Relaxed point defects in Al5PSi18C20N4 (Pm)

Each is one defect in a periodic cell, named by the atoms that it adds and removes. Nearby atoms may have rearranged, and its site needn't be the most stable one. Unless it was free, the lattice is the bulk crystal's, which may come from another functional.

N in place of one Al atom (Al19C80N17P4Si72, charge +2), loosely relaxed in r2SCAN:
192
Lattice="10.667 -6.17 -0.0006 10.667 6.17 -0.0006 -0.0088 0 15.1339" pbc="T T T"
Si 13.296 -4.601 0.007
Si 18.662 -1.494 0
N 0.046 0.003 0.006
Si 18.662 1.493 0
Si 13.294 4.603 0.007
C 0.015 0.002 1.658
C 10.68 -3.084 1.82
C 15.993 -3.083 1.82
C 10.68 3.086 1.82
C 15.993 3.084 1.82
C 13.341 -4.618 1.887
C 8.003 -1.544 1.89
C 13.334 -1.537 1.886
C 18.658 -1.535 1.882
C 8.003 1.545 1.89
C 13.334 1.539 1.886
C 18.658 1.536 1.882
C 13.341 4.62 1.888
C 5.342 0 1.972
C 10.668 0.001 1.962
C 16.003 0.001 1.967
Si 9.768 -4.627 2.422
Si 1.8 0.001 2.442
Si 9.768 4.628 2.421
Si 7.117 -3.081 2.479
Si 12.468 -3.075 2.494
Si 4.456 -1.522 2.498
Si 9.777 -1.516 2.494
Si 15.11 -1.519 2.497
Si 7.104 0 2.513
Si 12.432 0 2.509
Si 17.755 0 2.516
Si 4.456 1.523 2.497
Si 9.776 1.517 2.494
Si 15.11 1.52 2.498
Si 7.117 3.081 2.479
Si 12.468 3.076 2.494
N 9.8 -4.647 4.193
N 7.098 -3.091 4.247
N 1.755 0 4.214
N 7.097 3.091 4.247
N 9.8 4.648 4.192
N 12.435 -3.082 4.255
N 4.44 -1.562 4.269
N 9.781 -1.567 4.265
N 15.109 -1.56 4.269
N 7.13 0 4.288
N 12.457 0 4.282
N 17.791 0 4.283
N 4.44 1.562 4.269
N 9.781 1.567 4.265
N 15.108 1.56 4.27
N 12.435 3.082 4.255
Al 11.559 -4.627 4.97
Al 8.886 -3.096 4.97
Al 14.218 -3.082 5.001
Al 6.225 -1.541 4.998
Al 11.558 -1.538 4.996
Al 16.884 -1.541 4.994
Al 3.557 0 4.972
Al 8.9 0 4.998
Al 14.23 0 4.994
Al 19.565 0 4.968
Al 6.224 1.541 4.998
Al 11.558 1.538 4.996
Al 16.885 1.541 4.994
Al 8.886 3.096 4.97
Al 14.218 3.082 5.001
Al 11.559 4.627 4.969
C 11.556 -4.627 6.93
C 8.888 -3.091 6.934
C 11.557 -1.543 6.95
C 16.888 -1.544 6.948
C 3.553 0 6.934
C 14.226 0 6.948
C 19.561 0 6.927
C 11.557 1.543 6.95
C 16.888 1.544 6.948
C 8.888 3.091 6.934
C 11.556 4.627 6.93
C 14.22 -3.085 6.954
C 6.223 -1.543 6.957
C 8.895 0 6.956
C 6.223 1.543 6.957
C 14.22 3.085 6.955
Si 10.665 -3.085 7.544
Si 2.666 -1.54 7.547
Si 0.002 0 7.535
Si 2.666 1.54 7.547
Si 18.666 1.539 7.542
Si 10.665 3.085 7.544
Si 7.999 4.63 7.543
Si 5.333 -3.086 7.558
Si 8.002 -1.544 7.556
Si 13.334 -1.54 7.555
Si 5.33 0 7.558
Si 10.67 0 7.557
Si 16 0 7.552
Si 8.002 1.543 7.557
Si 13.334 1.54 7.555
Si 5.332 3.085 7.558
C 0.001 0 9.45
C 5.331 -3.085 9.472
C 10.662 -3.087 9.465
C 2.663 -1.539 9.465
C 8.003 -1.545 9.485
C 13.332 -1.54 9.467
C 18.665 -1.538 9.458
C 5.323 -0.001 9.484
C 10.67 -0.001 9.467
C 16 -0.001 9.462
C 2.663 1.538 9.465
C 8.003 1.544 9.485
C 13.332 1.539 9.467
C 18.665 1.537 9.458
C 5.331 3.084 9.472
C 10.663 3.086 9.464
Si 11.554 -4.629 10.049
Si 19.56 0 10.049
Si 11.554 4.629 10.049
Si 8.885 -3.1 10.07
Si 14.216 -3.085 10.059
Si 6.218 -1.543 10.079
Si 11.556 -1.541 10.065
Si 16.886 -1.54 10.063
Si 3.543 0 10.087
Si 8.903 0 10.084
Si 14.228 -0.001 10.07
Si 6.218 1.542 10.079
Si 11.556 1.541 10.065
Si 16.886 1.54 10.063
Si 8.886 3.099 10.069
Si 14.216 3.084 10.059
C 11.554 -4.626 11.966
C 8.881 -3.115 12.007
C 14.207 -3.088 11.964
C 6.218 -1.538 11.994
C 11.555 -1.543 11.979
C 16.886 -1.54 11.975
C 3.531 0 12.048
C 8.915 0 12.01
C 14.235 0 11.985
C 19.563 0 11.967
C 6.218 1.538 11.994
C 11.556 1.542 11.979
C 16.886 1.539 11.975
C 8.881 3.114 12.006
C 14.207 3.087 11.965
C 11.554 4.626 11.966
Si 9.8 -4.66 12.57
Si 7.089 -3.092 12.58
Si 12.434 -3.081 12.562
Si 4.435 -1.56 12.593
Si 9.785 -1.577 12.588
Si 15.108 -1.558 12.578
Si 1.726 0 12.594
Si 7.133 0 12.606
Si 12.462 0 12.59
Si 17.784 0 12.578
Si 4.435 1.56 12.593
Si 9.786 1.577 12.588
Si 15.108 1.558 12.579
Si 7.089 3.091 12.58
Si 12.433 3.081 12.562
Si 9.8 4.66 12.568
C 17.865 0 14.448
C 7.038 -3.095 14.515
C 12.372 -3.08 14.51
C 9.763 -1.743 14.495
C 15.094 -1.653 14.487
C 4.401 -1.627 14.495
C 7.24 0 14.477
C 12.537 0 14.461
C 4.402 1.627 14.495
C 9.763 1.742 14.495
C 15.093 1.655 14.488
C 7.036 3.095 14.515
C 12.372 3.081 14.51
C 9.897 -4.748 14.565
C 1.591 0.002 14.563
C 9.894 4.743 14.562
P 10.692 -3.126 15.123
P 15.945 -3.081 15.098
Si 7.996 -1.559 15.126
Si 13.333 -1.531 15.117
Al 5.368 0 15.128
Al 10.686 0 15.123
Al 16.008 0.001 15.121
Si 13.331 1.532 15.117
Si 7.996 1.559 15.126
P 10.692 3.125 15.123
P 15.946 3.081 15.098

N in place of one Al atom (Al19C80N17P4Si72, charge -2), loosely relaxed in r2SCAN:
192
Lattice="10.667 -6.17 -0.0006 10.667 6.17 -0.0006 -0.0088 0 15.1339" pbc="T T T"
Si 13.341 4.558 0.001
Si 13.268 -4.632 0.079
N 1.017 0.384 0.689
C 5.33 -3.084 1.816
C 10.676 -3.079 1.803
C 0.05 0.029 1.801
C 5.363 3.104 1.822
C 10.674 3.067 1.787
C 7.987 -4.621 1.869
C 2.693 -1.557 1.889
C 8.007 -1.54 1.881
C 13.34 -1.526 1.886
C 18.677 -1.532 1.863
C 8.01 1.542 1.879
C 13.338 1.538 1.882
C 13.446 -4.548 1.962
C 5.351 0.006 1.982
C 10.677 -0.002 1.967
C 16.008 0.004 1.966
Si 9.782 -4.641 2.398
Si 1.811 0.054 2.386
Si 9.813 4.66 2.357
Si 7.124 -3.087 2.456
Si 12.474 -3.075 2.479
Si 4.453 -1.521 2.49
Si 9.788 -1.53 2.473
Si 15.119 -1.519 2.481
Si 7.115 0.001 2.496
Si 12.437 0.003 2.495
Si 17.78 0.004 2.479
Si 9.789 1.526 2.47
Si 15.114 1.524 2.481
Si 4.503 1.554 2.523
Si 7.147 3.103 2.455
Si 12.459 3.089 2.461
N 9.795 -4.63 4.205
N 7.102 -3.085 4.242
N 1.827 0.012 4.244
N 7.117 3.095 4.241
N 12.436 3.084 4.241
N 9.81 4.649 4.18
N 12.435 -3.071 4.259
N 4.456 -1.561 4.273
N 9.782 -1.563 4.261
N 15.114 -1.559 4.267
N 7.143 0.002 4.283
N 12.462 0.004 4.282
N 17.798 0.001 4.27
N 4.487 1.57 4.302
N 9.785 1.569 4.257
N 15.111 1.562 4.266
Al 11.572 -4.642 4.946
Al 19.581 0.002 4.939
Al 8.909 3.118 4.946
Al 11.578 4.658 4.932
Al 8.895 -3.103 4.956
Al 14.22 -3.086 4.989
Al 6.232 -1.539 4.981
Al 11.558 -1.54 4.983
Al 16.897 -1.539 4.973
Al 3.575 0.008 4.975
Al 8.912 0.003 4.977
Al 14.234 0 4.98
Al 6.253 1.549 4.995
Al 11.56 1.549 4.977
Al 16.894 1.541 4.972
Al 14.214 3.09 4.981
C 11.55 -4.629 6.926
C 8.882 -3.09 6.927
C 6.214 -1.542 6.944
C 11.551 -1.544 6.943
C 16.883 -1.546 6.937
C 3.553 -0.001 6.944
C 8.891 -0.001 6.938
C 14.22 -0.003 6.941
C 19.556 -0.002 6.916
C 11.552 1.542 6.939
C 16.882 1.542 6.935
C 8.885 3.09 6.922
C 14.212 3.084 6.945
C 11.552 4.628 6.917
C 14.212 -3.087 6.951
C 6.221 1.541 6.954
Si 10.66 -3.092 7.544
Si 7.994 -1.544 7.543
Si 18.663 -1.54 7.539
Si 10.663 -0.002 7.55
Si 15.996 -0.003 7.547
Si 7.997 1.542 7.547
Si 18.662 1.536 7.538
Si 10.663 3.089 7.539
Si 15.992 3.083 7.549
Si 10.662 6.167 7.538
Si 2.657 -1.539 7.551
Si 13.326 -1.544 7.554
Si 5.321 -0.001 7.562
Si 2.656 1.535 7.555
Si 13.327 1.539 7.55
Si 5.326 3.082 7.555
C 13.311 -4.635 9.473
C 10.65 -3.092 9.46
C 15.983 -3.089 9.466
C 7.982 -1.541 9.453
C 13.32 -1.544 9.465
C 18.655 -1.543 9.453
C 5.303 -0.004 9.482
C 10.656 -0.006 9.458
C 15.991 -0.005 9.456
C 7.985 1.536 9.458
C 13.321 1.533 9.462
C 18.655 1.533 9.451
C 10.652 3.082 9.457
C 15.984 3.081 9.462
C 13.312 4.627 9.47
C 10.653 6.165 9.453
Si 11.531 -4.637 10.09
Si 8.866 -3.088 10.066
Si 14.2 -3.091 10.075
Si 6.204 -1.544 10.076
Si 11.54 -1.549 10.076
Si 16.878 -1.545 10.073
Si 3.521 -0.004 10.117
Si 8.88 -0.004 10.074
Si 14.219 -0.005 10.076
Si 19.55 -0.005 10.085
Si 6.203 1.536 10.081
Si 11.54 1.536 10.071
Si 16.879 1.536 10.07
Si 8.869 3.082 10.07
Si 14.201 3.081 10.068
Si 11.533 4.627 10.086
C 8.85 -3.085 11.947
C 11.515 -4.634 11.992
C 14.186 -3.092 11.969
C 6.193 -1.541 11.978
C 11.538 -1.55 11.978
C 16.872 -1.546 11.974
C 8.881 -0.005 11.976
C 14.224 -0.007 11.983
C 19.552 -0.008 11.983
C 6.19 1.531 11.984
C 11.539 1.529 11.972
C 16.873 1.534 11.972
C 8.854 3.078 11.956
C 14.189 3.078 11.964
C 11.521 4.617 11.986
C 3.499 -0.006 12.062
Si 9.743 -4.62 12.642
Si 7.08 -3.088 12.581
Si 12.407 -3.101 12.596
Si 4.414 -1.563 12.603
Si 9.754 -1.567 12.592
Si 15.098 -1.569 12.592
Si 7.107 -0.005 12.602
Si 12.445 -0.011 12.599
Si 17.787 -0.006 12.601
Si 4.408 1.554 12.626
Si 9.756 1.552 12.589
Si 15.099 1.553 12.588
Si 7.08 3.077 12.584
Si 12.406 3.078 12.582
Si 9.755 4.611 12.646
Si 1.675 -0.007 12.692
C 9.698 -4.451 14.462
C 7.003 -3.091 14.514
C 12.34 -3.102 14.519
C 4.422 -1.662 14.493
C 15.09 -1.66 14.494
C 9.761 -1.638 14.489
C 7.193 -0.005 14.465
C 12.545 -0.02 14.462
C 17.867 -0.007 14.456
C 9.765 1.616 14.483
C 15.091 1.644 14.489
C 4.397 1.651 14.516
C 12.349 3.046 14.508
C 7.011 3.082 14.514
C 9.74 4.453 14.482
C 1.795 -0.061 14.624
Si 8.026 -4.644 15.089
P 10.595 -3.127 15.066
P 15.957 -3.097 15.087
Si 13.318 -1.564 15.11
Si 7.992 -1.55 15.099
Al 5.332 0.005 15.127
Al 10.683 -0.012 15.113
Al 16.025 -0.008 15.114
Si 7.995 1.54 15.098
Si 13.319 1.523 15.106
P 10.602 3.095 15.054
P 15.96 3.079 15.082
Si 8.039 4.638 15.088

N in place of one Al atom (Al19C80N17P4Si72, charge -4), loosely relaxed in r2SCAN:
192
Lattice="10.667 -6.17 -0.0006 10.667 6.17 -0.0006 -0.0088 0 15.1339" pbc="T T T"
C 5.353 -3.089 1.739
C 13.348 -4.59 1.846
C 10.667 -3.068 1.802
C 16.009 -3.057 1.777
C 10.686 3.113 1.826
C 8.003 -4.615 1.863
C 2.689 -1.494 1.879
C 8.012 -1.523 1.874
C 13.342 -1.508 1.88
C 18.673 -1.527 1.872
C 5.359 0.039 1.929
C 21.302 0.016 1.879
C 8.02 1.561 1.881
C 13.343 1.58 1.896
C 10.682 0.023 1.969
C 16.008 0.023 1.958
Si 9.779 -4.647 2.48
Si 7.121 -3.073 2.47
Si 12.471 -3.066 2.469
Si 4.5 -1.508 2.473
Si 9.787 -1.503 2.487
Si 15.126 -1.502 2.495
Si 7.101 0.023 2.499
Si 12.45 0.041 2.514
Si 17.771 0.013 2.501
Si 1.739 0.06 2.49
Si 4.452 1.542 2.521
Si 9.8 1.558 2.499
Si 15.125 1.563 2.528
Si 7.127 3.106 2.479
Si 12.495 3.155 2.532
Si 9.794 4.684 2.518
N 4.738 -1.768 4.074
N 1.547 0.186 4.12
N 9.748 -4.561 4.248
N 7.169 -3.097 4.237
N 12.43 -3.015 4.236
N 4.544 1.746 4.188
N 7.134 3.108 4.247
N 9.793 -1.529 4.265
N 15.108 -1.512 4.266
N 7.172 0.03 4.271
N 17.804 0.018 4.276
N 12.467 0.058 4.289
N 9.818 1.597 4.273
N 15.131 1.576 4.275
N 12.488 3.183 4.289
N 9.777 4.643 4.262
Al 11.554 -4.578 4.945
Al 6.258 -1.53 4.939
Al 8.893 -3.071 4.974
Al 14.233 -3.111 4.955
Al 11.577 -1.494 4.974
Al 16.893 -1.533 4.96
Al 8.922 0.042 4.975
Al 19.605 0.004 4.963
Al 14.256 0.068 4.978
Al 6.178 1.542 4.952
Al 16.878 1.574 4.966
Al 11.617 1.652 4.998
Al 8.924 3.142 4.975
Al 14.249 3.509 5.144
Al 11.953 4.878 5.144
N 3.024 -0.989 5.896
C 11.526 -4.65 6.928
C 8.882 -3.094 6.945
C 14.203 -3.116 6.934
C 6.217 -1.585 6.923
C 11.549 -1.557 6.94
C 16.879 -1.563 6.933
C 8.886 -0.013 6.94
C 14.218 -0.044 6.947
C 19.542 -0.009 6.94
C 6.206 1.513 6.93
C 16.896 1.519 6.943
C 8.856 3.057 6.948
C 3.511 -0.1 6.971
C 11.548 1.529 6.966
C 14.242 2.954 7.075
C 11.45 4.581 7.06
Si 10.661 -3.107 7.533
Si 7.984 -1.556 7.531
Si 13.333 -1.578 7.53
Si 5.301 -0.051 7.495
Si 10.661 -0.012 7.541
Si 15.995 -0.019 7.535
Si 2.646 1.479 7.492
Si 7.97 1.522 7.529
Si 18.66 1.522 7.535
Si 5.316 3.054 7.522
Si 13.289 4.53 7.537
Si 7.99 4.613 7.535
Si 13.335 1.482 7.579
Si 15.987 3.041 7.569
Si 10.621 3.061 7.575
Si 10.643 6.136 7.564
C 5.314 -0.023 9.436
C 2.661 1.507 9.438
C 10.661 -3.099 9.457
C 7.992 -1.551 9.454
C 13.324 -1.566 9.455
C 10.657 -0.021 9.46
C 15.994 -0.015 9.458
C 7.982 1.519 9.454
C 13.311 1.491 9.496
C 18.661 1.527 9.46
C 10.638 3.045 9.496
C 5.322 3.067 9.453
C 15.999 3.068 9.488
C 7.992 4.615 9.461
C 13.3 4.571 9.506
C 10.656 6.16 9.481
Si 8.878 -3.095 10.047
Si 14.205 -3.116 10.041
Si 3.539 -0.047 10.043
Si 6.203 1.515 10.048
Si 11.556 -4.646 10.055
Si 6.211 -1.55 10.057
Si 11.55 -1.556 10.059
Si 16.88 -1.558 10.055
Si 8.886 -0.013 10.061
Si 14.219 -0.029 10.072
Si 19.557 -0.012 10.069
Si 11.541 1.516 10.084
Si 16.885 1.528 10.066
Si 8.865 3.061 10.062
Si 14.198 3.055 10.067
Si 11.542 4.6 10.074
C 8.875 -3.086 11.946
C 14.205 -3.096 11.947
C 11.558 -4.633 11.967
C 6.221 -1.541 11.967
C 11.554 -1.542 11.971
C 16.884 -1.549 11.967
C 3.567 -0.011 11.97
C 8.902 -0.003 11.976
C 14.234 -0.015 11.981
C 19.566 -0.007 11.98
C 6.216 1.531 11.962
C 11.55 1.531 11.99
C 16.888 1.529 11.974
C 8.865 3.075 11.96
C 14.208 3.067 11.969
C 11.543 4.622 11.987
Si 9.778 -4.611 12.572
Si 7.097 -3.087 12.564
Si 12.429 -3.088 12.569
Si 4.441 -1.567 12.582
Si 9.776 -1.56 12.579
Si 15.106 -1.568 12.579
Si 1.795 -0.007 12.593
Si 7.126 -0.002 12.59
Si 12.463 -0.002 12.604
Si 17.792 -0.007 12.593
Si 4.44 1.549 12.575
Si 15.107 1.547 12.585
Si 9.774 1.557 12.593
Si 7.091 3.076 12.571
Si 12.428 3.082 12.585
Si 9.771 4.602 12.587
C 1.888 0.009 14.449
C 9.767 -4.502 14.462
C 7.038 -3.082 14.485
C 12.362 -3.073 14.498
C 4.442 -1.654 14.473
C 9.77 -1.644 14.48
C 15.101 -1.647 14.472
C 7.222 0.009 14.45
C 12.552 0.011 14.467
C 17.883 0.001 14.451
C 15.098 1.645 14.47
C 4.439 1.665 14.465
C 9.771 1.661 14.493
C 7.03 3.089 14.497
C 12.365 3.096 14.515
C 9.763 4.51 14.473
Si 8.001 -4.625 15.105
Si 13.341 -4.615 15.11
P 10.636 -3.078 15.08
P 15.971 -3.073 15.084
Si 2.676 -1.525 15.131
Si 7.998 -1.534 15.109
Si 13.338 -1.529 15.117
Al 0.014 0.004 15.088
Al 5.359 0.013 15.116
Al 10.694 0.011 15.128
Al 16.025 0.007 15.127
Si 8.001 1.552 15.118
Si 13.337 1.559 15.131
P 10.641 3.098 15.103
P 15.976 3.073 15.068
Si 8.002 4.634 15.118

N in place of one Al atom (Al19C80N17P4Si72, charge +1, atomic moments summing to 0.6 μB), loosely relaxed in r2SCAN:
192
Lattice="10.667 -6.17 -0.0006 10.667 6.17 -0.0006 -0.0088 0 15.1339" pbc="T T T"
Si 13.328 -4.572 0.008
Si 18.711 1.479 0.009
Si 13.248 4.636 0.01
N 10.864 -5.838 0.106
C 10.728 -6.068 1.658
C 5.328 -3.078 1.822
C 16.005 -3.073 1.817
C 10.691 -3.047 1.83
C 10.67 3.085 1.792
C 8.01 -4.626 1.894
C 13.361 -4.59 1.894
C 2.661 -1.529 1.896
C 8.007 -1.537 1.891
C 13.347 -1.518 1.888
C 18.666 -1.529 1.86
C 8.003 1.543 1.883
C 13.337 1.553 1.885
C 5.34 0.007 1.973
C 10.675 0.012 1.966
C 16.013 0.012 1.967
Si 9.791 -4.595 2.446
Si 9.792 4.672 2.359
Si 7.123 -3.077 2.477
Si 12.478 -3.055 2.494
Si 4.447 -1.514 2.494
Si 9.783 -1.5 2.498
Si 15.122 -1.509 2.494
Si 1.805 0.04 2.459
Si 7.103 0.004 2.508
Si 12.438 0.014 2.507
Si 17.771 0.004 2.505
Si 4.465 1.538 2.499
Si 9.777 1.53 2.485
Si 15.113 1.528 2.495
Si 7.131 3.091 2.467
Si 12.455 3.089 2.478
N 9.804 -4.619 4.215
N 7.099 -3.084 4.249
N 1.771 0.021 4.231
N 7.106 3.099 4.241
N 12.43 3.091 4.247
N 9.813 4.671 4.16
N 12.442 -3.067 4.26
N 4.439 -1.555 4.269
N 9.782 -1.553 4.271
N 15.116 -1.553 4.269
N 7.13 0.005 4.286
N 12.462 0.009 4.284
N 17.799 0.004 4.279
N 4.449 1.571 4.272
N 9.782 1.576 4.26
N 15.111 1.566 4.27
Al 8.898 3.118 4.95
Al 11.565 -4.612 4.978
Al 8.886 -3.084 4.977
Al 14.224 -3.074 5
Al 6.224 -1.536 4.994
Al 11.56 -1.529 4.997
Al 16.893 -1.535 4.988
Al 3.563 0.009 4.977
Al 8.901 0.011 4.993
Al 14.234 0.005 4.991
Al 19.576 0.01 4.958
Al 6.231 1.55 4.992
Al 11.557 1.548 4.989
Al 16.89 1.543 4.989
Al 14.213 3.088 4.993
Al 11.561 4.643 4.957
C 11.556 -4.626 6.938
C 8.887 -3.093 6.939
C 16.889 -1.546 6.944
C 3.552 -0.001 6.938
C 14.226 -0.002 6.947
C 19.564 -0.002 6.924
C 11.555 1.541 6.946
C 16.889 1.541 6.946
C 8.889 3.091 6.923
C 11.554 4.628 6.925
C 14.219 -3.086 6.955
C 6.221 -1.546 6.955
C 11.556 -1.544 6.952
C 8.892 -0.005 6.95
C 6.22 1.54 6.951
C 14.217 3.083 6.951
Si 2.662 -1.542 7.549
Si 0.002 -0.001 7.541
Si 7.999 1.538 7.545
Si 18.667 1.535 7.546
Si 10.665 3.085 7.542
Si 8 4.629 7.541
Si 10.664 -3.086 7.552
Si 7.999 -1.55 7.558
Si 13.333 -1.542 7.557
Si 5.326 -0.004 7.558
Si 10.667 -0.002 7.555
Si 16.001 -0.004 7.552
Si 2.665 1.539 7.553
Si 13.332 1.537 7.553
Si 5.332 3.083 7.557
Si 15.996 3.08 7.556
C 10.66 -3.091 9.471
C 7.997 -1.561 9.483
C 13.33 -1.544 9.468
C 5.316 -0.012 9.482
C 10.665 -0.007 9.464
C 15.999 -0.008 9.462
C 2.661 1.534 9.469
C 7.994 1.526 9.462
C 13.328 1.532 9.465
C 18.665 1.525 9.465
C 5.329 3.078 9.47
C 10.659 3.08 9.461
C 15.992 3.075 9.469
C 7.999 4.623 9.457
C 13.322 4.625 9.467
C 10.666 6.166 9.455
Si 11.552 -4.633 10.063
Si 8.884 -3.112 10.083
Si 14.214 -3.089 10.064
Si 6.212 -1.555 10.081
Si 11.553 -1.545 10.07
Si 16.888 -1.547 10.066
Si 3.535 -0.007 10.097
Si 8.892 -0.014 10.075
Si 14.227 -0.005 10.073
Si 19.563 -0.011 10.068
Si 6.213 1.53 10.073
Si 11.55 1.535 10.066
Si 16.885 1.531 10.069
Si 8.875 3.074 10.057
Si 14.21 3.077 10.063
Si 11.546 4.625 10.067
C 11.555 -4.626 11.973
C 8.884 -3.133 12.02
C 14.207 -3.089 11.966
C 6.207 -1.557 11.993
C 11.552 -1.543 11.981
C 16.888 -1.549 11.975
C 8.896 -0.029 11.99
C 14.235 -0.004 11.986
C 19.571 -0.022 11.988
C 6.205 1.518 11.982
C 11.548 1.533 11.975
C 16.885 1.529 11.979
C 8.858 3.058 11.958
C 14.199 3.078 11.965
C 11.539 4.622 11.985
C 3.518 -0.008 12.054
Si 9.813 -4.676 12.613
Si 7.089 -3.104 12.59
Si 12.433 -3.078 12.573
Si 4.422 -1.568 12.6
Si 9.78 -1.585 12.592
Si 15.112 -1.561 12.583
Si 1.711 0.004 12.633
Si 7.119 -0.019 12.602
Si 12.46 -0.001 12.594
Si 17.793 -0.01 12.588
Si 9.769 1.535 12.577
Si 4.427 1.552 12.597
Si 15.107 1.554 12.583
Si 7.08 3.066 12.57
Si 12.421 3.077 12.569
Si 9.765 4.587 12.576
C 9.692 4.381 14.442
C 7.047 -3.107 14.522
C 12.386 -3.049 14.519
C 9.764 -1.714 14.496
C 4.377 -1.629 14.501
C 15.109 -1.648 14.489
C 7.209 -0.024 14.47
C 12.546 0.008 14.463
C 17.891 -0.011 14.454
C 4.41 1.64 14.496
C 9.752 1.62 14.48
C 15.095 1.655 14.49
C 7.006 3.06 14.507
C 12.343 3.084 14.508
C 9.986 -4.7 14.627
C 1.604 0.098 14.603
P 10.695 -3.077 15.125
P 15.953 -3.088 15.09
Si 7.997 -1.561 15.123
Si 13.349 -1.514 15.117
Al 5.348 -0.003 15.127
Al 10.691 -0.025 15.122
Al 16.03 0.006 15.12
Si 7.985 1.524 15.112
Si 13.327 1.548 15.115
P 10.63 3.046 15.08
P 15.944 3.084 15.099
Si 7.973 4.61 15.102
